Relaxed structures from a DFT study of the aqueous cleavage of the Si-O bond of Si(OH)F2-OH by HF; 3 further explicit waters

They can include metastable forms and fragments. Learned potentials proposed many of the starting structures.

The products' complex (3 F, 9 H, 5 O and 1 Si atoms, singlet), relaxed in B3LYP-D4 in a continuum of water:
18
pbc="F F F"
O 1.607 0.956 0.806
Si 1.93 -0.292 -0.268
F 0.913 -1.295 0.629
F 2.972 0.718 -1.177
O -1.635 -1.049 -1.448
F 3.196 -1.289 0.044
O -2.432 -0.358 0.814
O 0.992 -0.593 -1.627
O -0.819 1.195 1.924
H 0.089 1.135 1.517
H -0.657 -0.876 -1.546
H -2.496 -1.159 1.363
H 2.047 1.793 0.595
H -2.069 -0.531 -2.144
H -1.098 2.118 1.817
H 1.281 -0.129 -2.427
H -2.084 -0.644 -0.147
H -1.739 0.299 1.273

An intermediate (3 F, 9 H, 5 O and 1 Si atoms, singlet), relaxed in B3LYP-D4 in a continuum of water:
18
pbc="F F F"
O -2.662 0.536 -2.144
Si -1.115 -0.054 -2.139
F -0.46 -0.611 -3.53
F -1.669 -1.592 -1.758
O -0.154 -0.134 -0.713
F -0.427 1.467 -2.413
O 1.385 1.534 0.389
O 0.062 -1.899 1.073
O 1.564 -0.136 2.587
H -2.728 1.485 -2.325
H -0.148 -0.921 -0.036
H 0.579 -1.364 1.724
H 0.97 2.381 0.617
H 1.505 1.055 1.245
H 0.451 0.627 -0.35
H -0.767 -2.13 1.521
H 1.159 0.182 3.41
H 2.456 -0.424 2.841

An intermediate (3 F, 9 H, 5 O and 1 Si atoms, singlet), relaxed in B3LYP-D4 in a continuum of water:
18
pbc="F F F"
O 0.578 -0.036 -0.317
Si 0.209 1.627 -0.075
F 1.87 1.921 -0.065
F -1.428 1.209 -0.158
O -0.024 2.277 1.427
F 0.036 2.557 -1.406
O -0.979 -1.986 -0.39
O -3.075 -0.776 0.812
O 2.959 -0.969 -0.407
H -0.114 -0.834 -0.376
H -2.611 0.068 0.644
H 1.543 -0.381 -0.363
H 3.471 -0.615 -1.153
H -1.816 -1.688 0.058
H -3.102 -0.863 1.778
H 0.776 2.638 1.837
H 2.941 -1.93 -0.549
H -1.234 -2.22 -1.297
